Relaxed structures: Fm-3m Al(100) on P4/nmm TmOI(001)

17 cells of Al(100) on 9 of TmOI(001), with [053] along [100]; the film is strained by −0.3% and −0.3% in the plane and +0.5% along its normal. The learned potential PET-MAD placed the film on the substrate, for up to three pairs of terminations. DFT then relaxed up to 6 Å on each side of the interface, with the rest of the substrate held and the rest of the film rigid, and the same atoms of each slab alone.

The interface (Al102I36O36Tm36), relaxed in r2SCAN+rVV10:
210
Lattice="11.5582 0 0 0 11.5582 0 0 0 43.2" pbc="T T F"
I 1.925 3.851 7.069
I 5.778 3.851 7.069
I 9.631 3.851 7.069
I 1.925 7.704 7.069
I 5.778 7.704 7.069
I 9.631 7.704 7.069
I 1.925 11.557 7.069
I 5.778 11.557 7.069
I 9.631 11.557 7.069
Tm 0.001 1.924 8.99
Tm 3.854 1.924 8.99
Tm 7.706 1.924 8.99
Tm 0.001 5.777 8.99
Tm 3.854 5.777 8.99
Tm 7.706 5.777 8.99
Tm 0.001 9.63 8.99
Tm 3.854 9.63 8.99
Tm 7.706 9.63 8.99
O 1.927 1.925 10.105
O 5.78 1.925 10.105
O 9.633 1.925 10.105
O 0.001 3.851 10.105
O 3.854 3.851 10.105
O 7.707 3.851 10.105
O 1.927 5.777 10.105
O 5.78 5.777 10.105
O 9.633 5.777 10.105
O 0.001 7.704 10.105
O 3.854 7.704 10.105
O 7.707 7.704 10.105
O 1.927 9.63 10.105
O 5.78 9.63 10.105
O 9.633 9.63 10.105
O 0.001 11.557 10.105
O 3.854 11.557 10.105
O 7.707 11.557 10.105
Tm 1.926 0 11.217
Tm 5.779 0 11.217
Tm 9.632 0 11.217
Tm 1.926 3.853 11.217
Tm 5.779 3.853 11.217
Tm 9.632 3.853 11.217
Tm 1.926 7.705 11.217
Tm 5.779 7.705 11.217
Tm 9.632 7.705 11.217
I 0 1.926 13.109
I 3.853 1.926 13.109
I 7.705 1.926 13.109
I 0 5.779 13.109
I 3.853 5.779 13.109
I 7.705 5.779 13.109
I 0 9.632 13.109
I 3.853 9.632 13.109
I 7.705 9.632 13.109
I 1.926 0 16.346
I 5.779 0 16.346
I 9.632 0 16.346
I 1.926 3.853 16.346
I 5.779 3.853 16.346
I 9.632 3.853 16.346
I 1.926 7.705 16.346
I 5.779 7.705 16.346
I 9.632 7.705 16.346
Tm 0 1.927 18.232
Tm 3.853 1.927 18.232
Tm 7.705 1.927 18.232
Tm 0 5.78 18.232
Tm 3.853 5.78 18.233
Tm 7.706 5.779 18.232
Tm 0 9.633 18.232
Tm 3.853 9.633 18.232
Tm 7.706 9.632 18.232
O 0 0.001 19.289
O 3.853 0 19.289
O 7.705 0 19.288
O 1.926 1.927 19.289
O 5.779 1.927 19.289
O 9.632 1.927 19.289
O 0 3.854 19.289
O 3.853 3.853 19.289
O 7.705 3.853 19.289
O 1.927 5.78 19.289
O 5.78 5.779 19.289
O 9.632 5.78 19.289
O 0 7.706 19.289
O 3.853 7.706 19.289
O 7.706 7.705 19.289
O 1.927 9.633 19.289
O 5.779 9.632 19.289
O 9.632 9.632 19.289
Tm 1.926 0.001 20.345
Tm 5.779 0 20.345
Tm 9.632 0.001 20.345
Tm 1.927 3.853 20.345
Tm 5.779 3.853 20.345
Tm 9.632 3.853 20.345
Tm 1.927 7.706 20.345
Tm 5.779 7.706 20.345
Tm 9.632 7.706 20.345
I 3.849 1.926 22.232
I 7.701 1.921 22.231
I 11.553 1.932 22.231
I 0.003 5.784 22.232
I 3.855 5.779 22.231
I 7.708 5.774 22.232
I 0.004 9.638 22.231
I 3.856 9.632 22.232
I 7.709 9.627 22.232
Al 9.597 0.016 25.975
Al 0.764 0.689 25.992
Al 3.474 1.371 25.997
Al 6.194 2.057 25.997
Al 8.923 2.74 25.991
Al 0.079 3.419 25.997
Al 2.792 4.094 25.984
Al 5.518 4.769 25.986
Al 8.241 5.452 25.997
Al 10.952 6.138 25.997
Al 2.118 6.82 25.984
Al 4.843 7.495 25.985
Al 7.555 8.171 25.997
Al 10.27 8.849 25.991
Al 1.442 9.533 25.996
Al 4.161 10.219 25.997
Al 6.873 10.9 25.991
Al 5.179 0.355 28.08
Al 7.9 1.036 28.069
Al 10.617 1.713 28.07
Al 1.778 2.396 28.075
Al 4.496 3.076 28.073
Al 7.216 3.755 28.075
Al 9.937 4.434 28.081
Al 1.099 5.116 28.073
Al 3.818 5.795 28.065
Al 6.536 6.473 28.073
Al 9.257 7.155 28.081
Al 0.419 7.834 28.075
Al 3.139 8.513 28.073
Al 5.857 9.193 28.075
Al 8.577 9.876 28.069
Al 11.294 10.553 28.069
Al 2.457 11.234 28.081
Al 9.597 0.015 30.149
Al 0.758 0.694 30.149
Al 3.478 1.376 30.149
Al 6.198 2.056 30.148
Al 8.919 2.735 30.149
Al 0.08 3.415 30.148
Al 2.797 4.096 30.148
Al 5.517 4.773 30.148
Al 8.237 5.454 30.149
Al 10.957 6.135 30.149
Al 2.119 6.816 30.148
Al 4.839 7.493 30.148
Al 7.557 8.175 30.148
Al 10.276 8.854 30.148
Al 1.438 9.533 30.148
Al 4.159 10.213 30.149
Al 6.878 10.895 30.148
Al 5.178 0.356 32.154
Al 7.898 1.035 32.154
Al 10.617 1.715 32.154
Al 1.779 2.395 32.154
Al 4.498 3.075 32.154
Al 7.218 3.755 32.154
Al 9.937 4.435 32.154
Al 1.099 5.115 32.154
Al 3.818 5.795 32.154
Al 6.538 6.474 32.154
Al 9.258 7.154 32.154
Al 0.419 7.834 32.154
Al 3.139 8.514 32.154
Al 5.858 9.194 32.154
Al 8.578 9.874 32.154
Al 11.297 10.554 32.154
Al 2.459 11.234 32.154
Al 9.594 0.014 34.173
Al 0.756 0.694 34.173
Al 3.475 1.374 34.173
Al 6.195 2.054 34.173
Al 8.915 2.734 34.173
Al 0.076 3.414 34.173
Al 2.796 4.094 34.173
Al 5.515 4.774 34.173
Al 8.235 5.454 34.173
Al 10.954 6.133 34.173
Al 2.116 6.813 34.173
Al 4.835 7.493 34.173
Al 7.555 8.173 34.173
Al 10.274 8.853 34.173
Al 1.436 9.533 34.173
Al 4.155 10.213 34.173
Al 6.875 10.893 34.173
Al 5.176 0.353 36.208
Al 7.895 1.033 36.208
Al 10.615 1.713 36.208
Al 1.776 2.393 36.208
Al 4.496 3.073 36.208
Al 7.215 3.753 36.208
Al 9.935 4.433 36.208
Al 1.096 5.113 36.208
Al 3.816 5.793 36.208
Al 6.535 6.473 36.208
Al 9.255 7.152 36.208
Al 0.416 7.832 36.208
Al 3.136 8.512 36.208
Al 5.856 9.192 36.208
Al 8.575 9.872 36.208
Al 11.295 10.552 36.208
Al 2.456 11.232 36.208

The strained slab of Fm-3m Al(100) alone (Al102), relaxed in r2SCAN+rVV10:
102
Lattice="11.5582 0 0 0 11.5582 0 0 0 24" pbc="T T F"
Al 9.599 0.017 6.864
Al 0.76 0.697 6.864
Al 3.48 1.377 6.864
Al 6.199 2.056 6.864
Al 8.919 2.736 6.864
Al 0.08 3.416 6.864
Al 2.8 4.096 6.864
Al 5.519 4.776 6.864
Al 8.239 5.456 6.864
Al 10.958 6.136 6.864
Al 2.12 6.816 6.864
Al 4.839 7.496 6.864
Al 7.559 8.175 6.864
Al 10.278 8.855 6.864
Al 1.44 9.535 6.864
Al 4.16 10.215 6.864
Al 6.879 10.895 6.864
Al 5.179 0.357 8.944
Al 7.899 1.036 8.944
Al 10.619 1.716 8.944
Al 1.78 2.396 8.944
Al 4.5 3.076 8.944
Al 7.219 3.756 8.944
Al 9.939 4.436 8.944
Al 1.1 5.116 8.944
Al 3.82 5.796 8.944
Al 6.539 6.476 8.944
Al 9.259 7.155 8.944
Al 0.42 7.835 8.944
Al 3.14 8.515 8.944
Al 5.859 9.195 8.944
Al 8.579 9.875 8.944
Al 11.299 10.555 8.944
Al 2.46 11.235 8.944
Al 9.599 0.017 11.014
Al 0.76 0.697 11.014
Al 3.48 1.377 11.014
Al 6.2 2.056 11.014
Al 8.919 2.736 11.014
Al 0.081 3.416 11.014
Al 2.8 4.096 11.014
Al 5.52 4.776 11.014
Al 8.239 5.456 11.014
Al 10.959 6.136 11.014
Al 2.12 6.816 11.014
Al 4.84 7.496 11.014
Al 7.559 8.175 11.014
Al 10.279 8.855 11.014
Al 1.44 9.535 11.014
Al 4.16 10.215 11.014
Al 6.88 10.895 11.014
Al 5.18 0.357 13.013
Al 7.9 1.037 13.013
Al 10.619 1.717 13.013
Al 1.781 2.396 13.013
Al 4.5 3.076 13.013
Al 7.22 3.756 13.013
Al 9.939 4.436 13.013
Al 1.101 5.116 13.013
Al 3.82 5.796 13.013
Al 6.54 6.476 13.013
Al 9.259 7.156 13.013
Al 0.421 7.835 13.013
Al 3.141 8.515 13.013
Al 5.86 9.195 13.013
Al 8.58 9.875 13.013
Al 11.299 10.555 13.013
Al 2.461 11.235 13.013
Al 9.596 0.016 15.032
Al 0.758 0.695 15.032
Al 3.477 1.375 15.032
Al 6.197 2.055 15.032
Al 8.917 2.735 15.032
Al 0.078 3.415 15.032
Al 2.797 4.095 15.032
Al 5.517 4.775 15.032
Al 8.237 5.455 15.032
Al 10.956 6.135 15.032
Al 2.118 6.815 15.032
Al 4.837 7.494 15.032
Al 7.557 8.174 15.032
Al 10.276 8.854 15.032
Al 1.438 9.534 15.032
Al 4.157 10.214 15.032
Al 6.877 10.894 15.032
Al 5.178 0.355 17.066
Al 7.897 1.035 17.066
Al 10.617 1.714 17.066
Al 1.778 2.394 17.066
Al 4.498 3.074 17.066
Al 7.217 3.754 17.066
Al 9.937 4.434 17.066
Al 1.098 5.114 17.066
Al 3.818 5.794 17.066
Al 6.537 6.474 17.066
Al 9.257 7.154 17.066
Al 0.418 7.833 17.066
Al 3.138 8.513 17.066
Al 5.858 9.193 17.066
Al 8.577 9.873 17.066
Al 11.297 10.553 17.066
Al 2.458 11.233 17.066
